Relaxed structures from a DFT study of Sb on Ga's site at the extrinsic stacking fault on (0001) in GaN (P63mc)

They can include metastable forms and reference structures, such as a clean host or a free molecule. Learned potentials proposed many of the starting structures, and made any amorphous part.

A guest at one site (Ga131N132Sb), relaxed in r2SCAN:
264
Lattice="9.551 -5.5143 0 0 11.0286 0 0 0 28.5262" pbc="T T T"
N 7.961 -2.768 1.936
N 3.185 -0.009 1.936
N 6.37 -0.012 1.932
N 1.589 2.747 1.936
N 4.775 2.746 1.93
N 7.957 2.746 1.934
N 0 5.5 1.934
N 3.18 5.502 1.932
N 6.366 5.505 1.936
N 1.593 8.26 1.934
N 4.775 8.26 1.93
N 0 11.018 1.937
Ga 4.779 -0.932 2.568
Ga 7.96 -0.931 2.577
Ga 0 1.827 2.578
Ga 3.183 1.832 2.57
Ga 6.364 1.825 2.57
Ga 1.59 4.583 2.577
Ga 4.771 4.582 2.568
Ga 7.958 4.584 2.573
Ga 0 7.338 2.566
Ga 3.186 7.339 2.57
Ga 6.367 7.346 2.57
Ga 1.592 10.098 2.573
N 4.784 -0.937 4.515
N 7.961 -0.938 4.529
N 0 1.82 4.532
N 3.183 1.834 4.518
N 6.361 1.818 4.518
N 1.589 4.576 4.529
N 4.767 4.578 4.515
N 7.954 4.579 4.524
N 0 7.33 4.512
N 3.19 7.332 4.518
N 6.367 7.348 4.518
N 1.596 10.093 4.524
Ga 3.2 -0.005 5.138
Ga 7.957 2.73 5.144
Ga 6.351 5.509 5.138
Ga 1.594 8.244 5.144
Ga 7.959 -2.775 5.172
Ga 6.37 -0.018 5.167
Ga 1.591 2.74 5.172
Ga 4.777 2.744 5.166
Ga 0 5.497 5.168
Ga 3.18 5.496 5.167
Ga 4.773 8.259 5.166
Ga 0 11.007 5.161
N 7.965 -2.786 7.131
N 3.219 0.005 7.074
N 6.378 -0.023 7.118
N 1.585 2.729 7.131
N 4.781 2.745 7.119
N 7.956 2.718 7.087
N 0 5.493 7.119
N 3.173 5.491 7.118
N 6.331 5.519 7.074
N 1.595 8.232 7.087
N 4.769 8.259 7.119
N 0 10.985 7.124
Ga 1.65 -0.952 7.674
Ga 7.9 4.562 7.673
Ga 0 7.337 7.748
Ga 4.784 -0.932 7.762
Ga 7.965 -0.942 7.766
Ga 0 1.793 7.756
Ga 3.192 1.823 7.758
Ga 6.369 1.815 7.762
Ga 1.585 4.573 7.766
Ga 4.767 4.582 7.762
Ga 3.182 7.33 7.762
Ga 6.359 7.338 7.757
N 1.851 -0.995 9.574
N 7.699 4.519 9.573
N 7.982 -0.953 9.721
N 4.836 -0.936 9.715
N 0 1.76 9.745
N 3.194 1.831 9.714
N 6.36 1.799 9.717
N 1.568 4.562 9.721
N 4.714 4.579 9.715
N 0 7.348 9.704
N 3.191 7.313 9.717
N 6.356 7.346 9.714
Ga 7.937 2.735 10.35
Ga 7.942 -2.781 10.378
Ga 3.277 0.006 10.356
Ga 6.399 -0.023 10.367
Ga 1.609 2.733 10.378
Ga 4.784 2.751 10.357
Ga 0 5.508 10.361
Ga 3.151 5.491 10.367
Ga 6.273 5.52 10.356
Ga 1.613 8.249 10.35
Ga 4.767 8.266 10.357
Sb -0.001 10.779 10.45
N 4.77 -2.74 12.315
N 7.948 -2.733 12.327
N 3.187 0.024 12.319
N 6.373 0.017 12.322
N 1.603 2.782 12.327
N 4.78 2.775 12.315
N 7.958 2.779 12.317
N 0 5.531 12.316
N 3.178 5.531 12.322
N 6.364 5.538 12.319
N 1.592 8.293 12.317
N 0 0.111 12.612
Ga 7.912 -4.535 13.049
Ga 3.181 -1.818 12.965
Ga 6.356 -1.814 12.968
Ga 4.786 0.941 12.967
Ga 7.962 0.939 12.967
Ga 1.638 0.979 13.049
Ga 0 3.693 12.965
Ga 3.195 3.7 12.968
Ga 6.369 3.697 12.965
Ga 1.588 6.453 12.967
Ga 4.765 6.455 12.967
Ga 0 9.21 12.999
N 3.18 -1.818 14.919
N 6.359 -1.818 14.922
N 4.783 0.941 14.921
N 7.962 0.932 14.92
N 0 3.688 14.918
N 3.192 3.696 14.922
N 6.371 3.696 14.919
N 1.588 6.447 14.92
N 4.768 6.455 14.921
N 7.927 -4.562 14.987
N 1.624 0.952 14.988
N 0 9.196 14.951
Ga 6.342 -3.646 15.595
Ga 1.593 -0.901 15.578
Ga 4.77 -0.897 15.564
Ga 7.957 -0.906 15.561
Ga 0 1.853 15.579
Ga 3.208 1.868 15.595
Ga 6.375 1.857 15.562
Ga 1.593 4.608 15.561
Ga 4.78 4.618 15.564
Ga 7.958 4.614 15.578
Ga 0 7.36 15.576
Ga 3.176 7.371 15.562
N 6.355 -3.655 17.54
N 1.592 -0.907 17.529
N 4.772 -0.902 17.517
N 7.958 -0.907 17.514
N 0 1.854 17.53
N 3.195 1.859 17.54
N 6.371 1.853 17.516
N 1.593 4.607 17.514
N 4.778 4.612 17.517
N 7.958 4.608 17.529
N 0 7.36 17.526
N 3.18 7.367 17.516
Ga 4.765 -2.738 18.169
Ga 7.957 -2.743 18.165
Ga 0 0.014 18.167
Ga 3.184 0.016 18.166
Ga 6.367 0.014 18.158
Ga 1.594 2.771 18.165
Ga 4.785 2.776 18.169
Ga 7.961 2.769 18.164
Ga 0 5.522 18.161
Ga 3.184 5.528 18.158
Ga 6.367 5.53 18.166
Ga 1.589 8.283 18.164
N 4.771 -2.746 20.116
N 7.958 -2.747 20.114
N 0 0.009 20.115
N 3.184 0.01 20.114
N 6.367 0.009 20.108
N 1.592 2.767 20.114
N 4.779 2.769 20.116
N 7.959 2.765 20.113
N 0 5.521 20.11
N 3.184 5.524 20.108
N 6.367 5.524 20.114
N 1.591 8.28 20.113
Ga 6.365 -3.666 20.75
Ga 7.958 -0.91 20.75
Ga 3.185 1.848 20.75
Ga 1.592 4.604 20.75
Ga 0 7.359 20.75
Ga 1.592 -0.911 20.751
Ga 4.775 -0.908 20.752
Ga 0 1.848 20.751
Ga 6.369 1.846 20.752
Ga 4.775 4.606 20.752
Ga 7.959 4.604 20.751
Ga 3.182 7.36 20.752
N 6.367 -3.671 22.699
N 1.592 -0.915 22.7
N 4.776 -0.914 22.7
N 7.959 -0.914 22.699
N 0 1.843 22.7
N 3.184 1.843 22.699
N 6.368 1.842 22.701
N 1.592 4.6 22.699
N 4.775 4.6 22.7
N 7.959 4.599 22.7
N 0 7.356 22.699
N 3.183 7.356 22.701
Ga 4.775 -2.753 23.337
Ga 7.959 -2.753 23.337
Ga 0 0.004 23.337
Ga 3.183 0.004 23.337
Ga 6.367 0.004 23.338
Ga 1.592 2.761 23.337
Ga 4.775 2.761 23.337
Ga 7.959 2.761 23.338
Ga 0 5.518 23.337
Ga 3.183 5.518 23.338
Ga 6.367 5.519 23.337
Ga 1.591 8.275 23.338
N 4.775 -2.758 25.287
N 7.959 -2.758 25.286
N 0 -0.001 25.287
N 3.183 -0.001 25.287
N 6.367 -0.001 25.287
N 1.591 2.756 25.286
N 4.775 2.756 25.287
N 7.959 2.757 25.287
N 0 5.514 25.286
N 3.183 5.513 25.287
N 6.367 5.514 25.287
N 1.591 8.271 25.287
Ga 6.367 -3.677 25.924
Ga 4.775 -0.92 25.924
Ga 7.959 -0.921 25.924
Ga 0 1.837 25.924
Ga 3.183 1.837 25.924
Ga 6.367 1.837 25.924
Ga 1.591 4.594 25.924
Ga 4.775 4.594 25.924
Ga 7.959 4.594 25.925
Ga 0 7.351 25.925
Ga 3.183 7.351 25.924
Ga 1.591 10.109 25.925
N 4.775 -0.924 27.873
N 7.959 -0.926 27.872
N 0 1.832 27.874
N 3.182 1.832 27.873
N 6.367 1.832 27.872
N 1.591 4.589 27.872
N 4.775 4.59 27.873
N 7.959 4.59 27.875
N 0 7.346 27.875
N 3.183 7.346 27.872
N 6.368 7.347 27.873
N 1.591 10.104 27.875
Ga 7.96 -2.763 28.512
Ga 3.184 -0.006 28.512
Ga 6.368 -0.007 28.51
Ga 1.59 2.751 28.512
Ga 4.775 2.751 28.508
Ga 7.958 2.751 28.511
Ga 0 5.506 28.511
Ga 3.182 5.507 28.51
Ga 6.367 5.509 28.512
Ga 1.592 8.265 28.511
Ga 4.775 8.265 28.508
Ga 0 11.023 28.513

A guest at one site (Ga131N132Sb), relaxed in r2SCAN:
264
Lattice="9.551 -5.5143 0 0 11.0286 0 0 0 28.5262" pbc="T T T"
N 4.776 -2.758 1.945
N 7.96 -2.758 1.946
N 0 0 1.945
N 3.184 0 1.946
N 6.368 0 1.946
N 1.592 2.756 1.946
N 4.775 2.756 1.945
N 7.96 2.757 1.946
N 0 5.514 1.945
N 3.184 5.514 1.946
N 6.368 5.514 1.946
N 1.592 8.271 1.946
Ga 6.368 -3.677 2.587
Ga 1.592 -0.919 2.588
Ga 4.776 -0.92 2.587
Ga 7.96 -0.919 2.587
Ga 0 1.838 2.588
Ga 3.184 1.838 2.587
Ga 6.368 1.838 2.587
Ga 1.592 4.595 2.587
Ga 4.776 4.595 2.587
Ga 7.96 4.595 2.588
Ga 0 7.352 2.587
Ga 3.184 7.352 2.587
N 6.368 -3.677 4.537
N 1.592 -0.919 4.537
N 4.776 -0.92 4.537
N 7.96 -0.919 4.537
N 0 1.838 4.537
N 3.184 1.838 4.537
N 6.368 1.838 4.537
N 1.592 4.595 4.537
N 4.776 4.595 4.537
N 7.96 4.595 4.537
N 0 7.352 4.537
N 3.184 7.352 4.537
Ga 4.776 -2.758 5.179
Ga 7.96 -2.757 5.179
Ga 0 0 5.179
Ga 3.184 -0.001 5.179
Ga 6.368 0 5.178
Ga 1.592 2.757 5.179
Ga 4.776 2.757 5.179
Ga 7.959 2.757 5.179
Ga 0 5.514 5.179
Ga 3.184 5.514 5.178
Ga 6.368 5.514 5.179
Ga 1.592 8.271 5.179
N 4.776 -2.758 7.128
N 7.96 -2.757 7.128
N 0 0 7.128
N 3.184 -0.001 7.128
N 6.368 0 7.128
N 1.592 2.757 7.128
N 4.776 2.757 7.128
N 7.959 2.757 7.128
N 0 5.514 7.128
N 3.184 5.514 7.128
N 6.368 5.513 7.128
N 1.593 8.271 7.128
Ga 6.368 -3.677 7.769
Ga 1.592 -0.919 7.77
Ga 4.776 -0.919 7.77
Ga 7.959 -0.919 7.77
Ga 0 1.837 7.77
Ga 3.184 1.837 7.769
Ga 6.368 1.837 7.77
Ga 1.592 4.595 7.77
Ga 4.776 4.595 7.77
Ga 7.96 4.595 7.77
Ga 0 7.352 7.769
Ga 3.184 7.352 7.77
N 6.369 -3.677 9.718
N 1.591 -0.919 9.72
N 4.776 -0.92 9.72
N 7.959 -0.919 9.72
N 0 1.837 9.72
N 3.183 1.837 9.718
N 6.367 1.837 9.72
N 1.592 4.595 9.72
N 4.775 4.595 9.72
N 7.96 4.595 9.72
N 0 7.353 9.718
N 3.184 7.352 9.72
Ga 4.778 -2.759 10.358
Ga 7.96 -2.758 10.359
Ga 0 0 10.364
Ga 3.183 0 10.359
Ga 6.368 0 10.362
Ga 1.592 2.756 10.359
Ga 4.774 2.755 10.358
Ga 7.96 2.757 10.359
Ga 0 5.516 10.358
Ga 3.184 5.514 10.362
Ga 6.368 5.514 10.359
Ga 1.592 8.272 10.359
N 4.782 -2.761 12.309
N 7.961 -2.758 12.311
N 0 0 12.319
N 3.183 -0.002 12.311
N 6.368 0 12.316
N 1.59 2.756 12.311
N 4.77 2.753 12.309
N 7.959 2.758 12.311
N 0 5.521 12.309
N 3.184 5.514 12.316
N 6.369 5.512 12.311
N 1.593 8.273 12.311
Ga 3.19 -1.842 12.947
Ga 0 3.683 12.946
Ga 6.361 3.672 12.947
Ga 7.958 -4.595 12.959
Ga 6.371 -1.841 12.956
Ga 1.594 0.92 12.959
Ga 4.772 0.917 12.956
Ga 7.96 0.922 12.956
Ga 3.181 3.674 12.956
Ga 1.592 6.437 12.956
Ga 4.779 6.431 12.956
Ga 0 9.188 12.959
N 7.953 -4.592 14.916
N 3.201 -1.848 14.893
N 6.375 -1.841 14.909
N 1.598 0.922 14.916
N 4.77 0.914 14.909
N 7.958 0.926 14.909
N 0 3.695 14.892
N 3.177 3.674 14.909
N 6.351 3.666 14.892
N 1.594 6.44 14.909
N 4.781 6.428 14.909
N 0 9.183 14.916
Ga 1.614 -0.932 15.547
Ga 4.784 -0.924 15.549
Ga 7.96 -0.91 15.549
Ga 6.359 1.833 15.549
Ga 0 1.863 15.546
Ga 1.592 4.604 15.549
Ga 4.768 4.59 15.549
Ga 7.937 4.582 15.546
Ga 3.192 7.347 15.549
Ga 6.367 -3.676 15.557
Ga 3.185 1.838 15.557
Ga 0 7.351 15.557
N 6.374 -3.68 17.518
N 1.845 -1.066 17.52
N 4.828 -0.936 17.502
N 7.948 -0.866 17.502
N 3.178 1.834 17.518
N 6.327 1.801 17.502
N 0 2.131 17.519
N 7.707 4.449 17.52
N 1.604 4.648 17.502
N 4.724 4.578 17.502
N 3.224 7.315 17.502
N 0 7.359 17.518
Sb 0 0 17.837
Ga 4.777 -2.758 18.153
Ga 7.913 -2.674 18.174
Ga 3.28 -0.002 18.174
Ga 6.368 0 18.158
Ga 7.91 2.674 18.174
Ga 1.639 2.841 18.174
Ga 4.775 2.756 18.153
Ga 0 5.515 18.153
Ga 3.184 5.514 18.158
Ga 6.272 5.512 18.174
Ga 1.641 8.188 18.174
N 0 0 20
N 4.773 -2.756 20.109
N 7.945 -2.747 20.119
N 3.201 0.006 20.119
N 6.368 0 20.115
N 7.957 2.739 20.119
N 1.606 2.768 20.119
N 4.779 2.759 20.109
N 0 5.51 20.109
N 3.184 5.514 20.115
N 6.351 5.521 20.119
N 1.594 8.253 20.119
Ga 1.605 -0.927 20.711
Ga 0 1.852 20.711
Ga 7.947 4.588 20.711
Ga 6.36 -3.673 20.757
Ga 4.784 -0.924 20.762
Ga 7.959 -0.911 20.762
Ga 3.191 1.842 20.757
Ga 6.36 1.833 20.762
Ga 1.592 4.604 20.762
Ga 4.768 4.591 20.762
Ga 0 7.344 20.757
Ga 3.192 7.347 20.762
N 6.366 -3.676 22.705
N 1.587 -0.917 22.668
N 4.777 -0.922 22.708
N 7.961 -0.917 22.708
N 0 1.832 22.668
N 3.185 1.838 22.705
N 6.365 1.837 22.708
N 1.591 4.597 22.708
N 4.774 4.593 22.708
N 7.965 4.598 22.668
N 0 7.35 22.705
N 3.186 7.352 22.709
Ga 4.777 -2.758 23.35
Ga 7.963 -2.76 23.333
Ga 0 0 23.325
Ga 3.18 -0.002 23.333
Ga 6.368 0 23.349
Ga 1.589 2.754 23.333
Ga 4.775 2.756 23.35
Ga 7.96 2.761 23.333
Ga 0 5.515 23.35
Ga 3.184 5.514 23.349
Ga 6.372 5.513 23.333
Ga 1.591 8.275 23.333
N 4.777 -2.758 25.296
N 7.962 -2.759 25.285
N 0 0 25.277
N 3.181 -0.002 25.285
N 6.368 0 25.296
N 1.589 2.755 25.285
N 4.775 2.756 25.296
N 7.959 2.76 25.285
N 0 5.515 25.296
N 3.184 5.514 25.296
N 6.37 5.512 25.285
N 1.592 8.274 25.285
Ga 6.37 -3.678 25.929
Ga 1.59 -0.919 25.929
Ga 4.774 -0.919 25.933
Ga 7.96 -0.922 25.933
Ga 0 1.836 25.929
Ga 3.181 1.836 25.929
Ga 6.369 1.839 25.933
Ga 1.592 4.593 25.933
Ga 4.778 4.596 25.933
Ga 7.961 4.596 25.929
Ga 0 7.355 25.929
Ga 3.182 7.353 25.933
N 6.369 -3.677 27.879
N 1.591 -0.919 27.878
N 4.775 -0.919 27.882
N 7.959 -0.921 27.882
N 0 1.836 27.878
N 3.183 1.837 27.879
N 6.369 1.838 27.882
N 1.592 4.594 27.882
N 4.777 4.596 27.882
N 7.961 4.595 27.878
N 0 7.353 27.879
N 3.183 7.353 27.882
Ga 4.776 -2.758 28.521
Ga 7.96 -2.759 28.522
Ga 0 0 28.523
Ga 3.183 0 28.522
Ga 6.368 0 28.522
Ga 1.592 2.756 28.522
Ga 4.776 2.757 28.521
Ga 7.96 2.757 28.522
Ga 0 5.514 28.521
Ga 3.184 5.514 28.522
Ga 6.369 5.514 28.522
Ga 1.591 8.272 28.522

A guest at one site (Ga131N132Sb), relaxed in r2SCAN:
264
Lattice="9.551 -5.5143 0 0 11.0286 0 0 0 28.5262" pbc="T T T"
Ga 7.952 -2.763 0.003
Ga 3.175 -0.007 0.002
Ga 6.359 -0.007 0.006
Ga 9.543 -0.007 0.008
Ga 4.766 2.75 0.008
Ga 1.583 2.75 0.002
Ga 7.95 2.751 0.002
Ga 3.175 5.508 0.006
Ga 6.359 5.507 0.002
Ga 9.543 5.507 0
Ga 1.585 8.266 0.003
Ga 4.767 8.265 0.008
N 7.956 -2.761 1.952
N 3.18 -0.004 1.952
N 6.364 -0.004 1.954
N 9.548 -0.005 1.955
N 1.588 2.753 1.952
N 4.772 2.753 1.955
N 7.955 2.753 1.952
N 3.18 5.51 1.954
N 6.364 5.51 1.952
N 9.548 5.51 1.95
N 1.589 8.268 1.952
N 4.772 8.268 1.955
Ga 9.548 -3.68 2.589
Ga 4.772 -0.922 2.592
Ga 7.956 -0.923 2.591
Ga 3.18 1.834 2.59
Ga 6.365 1.834 2.591
Ga 9.548 1.835 2.59
Ga 1.589 4.591 2.592
Ga 4.773 4.592 2.591
Ga 7.956 4.592 2.589
Ga 3.18 7.349 2.591
Ga 6.365 7.348 2.59
Ga 1.589 10.106 2.589
N 6.369 -3.678 4.539
N 1.594 -0.92 4.538
N 4.777 -0.92 4.54
N 7.961 -0.92 4.54
N 0.002 1.837 4.538
N 3.185 1.837 4.539
N 6.369 1.837 4.539
N 1.593 4.594 4.54
N 4.777 4.594 4.539
N 7.961 4.594 4.538
N 0.001 7.352 4.539
N 3.185 7.351 4.54
Ga 4.778 -2.758 5.177
Ga 7.962 -2.758 5.176
Ga 0.002 -0.001 5.176
Ga 3.186 -0.001 5.177
Ga 6.369 -0.001 5.177
Ga 1.594 2.756 5.177
Ga 4.778 2.756 5.177
Ga 7.96 2.756 5.176
Ga 0.002 5.514 5.177
Ga 3.186 5.513 5.177
Ga 6.369 5.513 5.176
Ga 1.594 8.271 5.176
N 4.783 -2.756 7.126
N 7.967 -2.755 7.124
N 0.006 0.002 7.125
N 3.191 0.002 7.126
N 6.374 0.002 7.126
N 1.599 2.759 7.126
N 4.782 2.759 7.126
N 7.964 2.759 7.125
N 0.006 5.517 7.126
N 3.191 5.516 7.126
N 6.373 5.514 7.125
N 1.599 8.274 7.124
Ga 6.376 -3.676 7.759
Ga 1.6 -0.917 7.762
Ga 4.783 -0.917 7.763
Ga 7.966 -0.916 7.763
Ga 0.008 1.84 7.762
Ga 3.192 1.841 7.764
Ga 6.373 1.84 7.766
Ga 1.599 4.598 7.763
Ga 4.782 4.596 7.766
Ga 7.966 4.597 7.762
Ga 0.006 7.357 7.759
Ga 3.191 7.353 7.763
N 6.383 -3.676 9.706
N 1.605 -0.913 9.711
N 4.789 -0.916 9.713
N 7.97 -0.913 9.712
N 0.013 1.844 9.711
N 3.197 1.844 9.713
N 6.376 1.841 9.716
N 1.603 4.603 9.713
N 4.784 4.598 9.716
N 7.97 4.6 9.711
N 0.01 7.363 9.706
N 3.196 7.355 9.712
Ga 4.794 -2.758 10.341
Ga 7.971 -2.752 10.344
Ga 0.012 0.005 10.344
Ga 3.198 0.006 10.346
Ga 1.606 2.764 10.346
Ga 7.968 2.762 10.347
Ga 0.011 5.528 10.341
Ga 6.378 5.516 10.347
Ga 1.604 8.276 10.344
Ga 6.378 0.004 10.355
Ga 4.787 2.762 10.358
Ga 3.194 5.519 10.355
N 4.809 -2.762 12.288
N 7.978 -2.749 12.295
N 0.015 0.007 12.295
N 3.204 0.007 12.297
N 6.382 0.005 12.309
N 1.61 2.768 12.297
N 4.79 2.764 12.314
N 7.969 2.765 12.299
N 0.014 5.542 12.288
N 3.197 5.521 12.309
N 6.38 5.516 12.299
N 1.61 8.281 12.295
Ga 7.97 -4.59 12.926
Ga 3.221 -1.841 12.911
Ga 6.389 -1.835 12.946
Ga 1.61 0.928 12.928
Ga 7.972 0.93 12.946
Ga 0.018 3.707 12.911
Ga 1.607 6.447 12.946
Ga 4.794 6.436 12.946
Ga 0.012 9.194 12.926
Ga 4.791 0.924 12.953
Ga 3.198 3.684 12.953
Ga 6.383 3.683 12.951
N 3.247 -1.852 14.845
N 0.021 3.735 14.845
N 7.97 -4.587 14.878
N 6.395 -1.835 14.902
N 1.603 0.923 14.885
N 4.791 0.927 14.909
N 7.971 0.937 14.9
N 3.2 3.683 14.909
N 6.394 3.689 14.912
N 4.799 6.431 14.9
N 1.61 6.453 14.902
N 0.014 9.192 14.878
Ga 1.646 -0.951 15.445
Ga 0.002 1.898 15.445
Ga 6.385 -3.672 15.545
Ga 4.803 -0.917 15.541
Ga 7.979 -0.9 15.54
Ga 3.193 1.841 15.546
Ga 1.609 4.615 15.541
Ga 7.993 4.613 15.524
Ga 0.014 7.362 15.545
Ga 3.212 7.357 15.54
Ga 6.383 1.851 15.552
Ga 4.796 4.599 15.552
N 9.485 -3.438 17.345
N 1.767 9.93 17.345
N 6.371 -3.676 17.505
N 4.809 -0.919 17.5
N 7.948 -0.861 17.496
N 3.179 1.833 17.503
N 6.377 1.867 17.508
N 1.611 4.621 17.5
N 4.807 4.586 17.508
N 8.012 4.624 17.515
N 3.23 7.31 17.496
N 0.003 7.352 17.505
Ga 7.915 -2.684 18.136
Ga 3.208 -0.023 18.137
Ga 1.586 2.787 18.137
Ga 1.635 8.193 18.136
Ga 4.782 -2.758 18.151
Ga 6.369 0.03 18.152
Sb 0.201 0.114 18.234
Ga 4.774 2.754 18.155
Ga 7.975 2.756 18.171
Ga 0.004 5.517 18.151
Ga 3.213 5.497 18.152
Ga 6.376 5.525 18.171
N 7.948 -2.764 20.098
N 3.16 -0.026 20.103
N 6.351 -0.01 20.106
N 9.538 -0.004 20.106
N 1.559 2.747 20.103
N 4.753 2.742 20.109
N 7.937 2.743 20.12
N 3.169 5.502 20.106
N 6.346 5.499 20.12
N 1.583 8.262 20.098
N 4.767 8.259 20.106
N 9.47 5.466 20.44
Ga 3.155 1.819 20.741
Ga 9.524 -3.665 20.821
Ga 4.762 -0.932 20.751
Ga 7.945 -0.923 20.751
Ga 6.344 1.819 20.757
Ga 9.539 1.833 20.757
Ga 1.575 4.587 20.751
Ga 4.749 4.581 20.757
Ga 3.175 7.34 20.751
Ga 6.358 7.342 20.757
Ga 1.59 10.078 20.821
Ga 7.877 4.546 20.854
N 4.762 -0.931 22.704
N 7.942 -0.928 22.703
N 3.163 1.824 22.699
N 6.347 1.821 22.708
N 9.535 1.829 22.71
N 1.576 4.586 22.704
N 4.752 4.583 22.708
N 3.17 7.339 22.703
N 6.353 7.34 22.71
N 9.533 -3.664 22.757
N 7.901 4.56 22.79
N 1.595 10.084 22.757
Ga 6.35 -0.014 23.348
Ga 9.536 -0.012 23.347
Ga 4.756 2.744 23.346
Ga 3.165 5.503 23.348
Ga 9.525 5.497 23.336
Ga 4.759 8.261 23.347
Ga 7.935 -2.759 23.368
Ga 3.178 -0.008 23.363
Ga 7.935 2.725 23.38
Ga 1.584 2.754 23.363
Ga 6.329 5.507 23.38
Ga 1.58 8.248 23.368
N 7.94 -2.763 25.313
N 3.175 -0.006 25.31
N 6.354 -0.011 25.299
N 9.538 -0.012 25.299
N 4.763 2.748 25.298
N 7.946 2.736 25.322
N 1.584 2.75 25.31
N 3.169 5.505 25.299
N 6.344 5.51 25.322
N 9.537 5.504 25.298
N 1.579 8.255 25.313
N 4.761 8.263 25.299
Ga 9.538 -3.688 25.937
Ga 4.764 -0.929 25.943
Ga 7.946 -0.925 25.945
Ga 3.174 1.83 25.947
Ga 6.35 1.825 25.947
Ga 1.579 4.587 25.943
Ga 4.757 4.584 25.947
Ga 7.946 4.586 25.938
Ga 3.173 7.341 25.945
Ga 1.577 10.101 25.937
Ga 9.54 1.823 25.951
Ga 6.35 7.347 25.951
N 9.543 -3.683 27.889
N 4.768 -0.927 27.892
N 7.951 -0.924 27.893
N 3.176 1.832 27.894
N 6.356 1.83 27.895
N 9.544 1.829 27.898
N 1.583 4.59 27.892
N 4.764 4.587 27.895
N 7.95 4.588 27.89
N 3.177 7.345 27.893
N 6.358 7.347 27.898
N 1.584 10.102 27.889
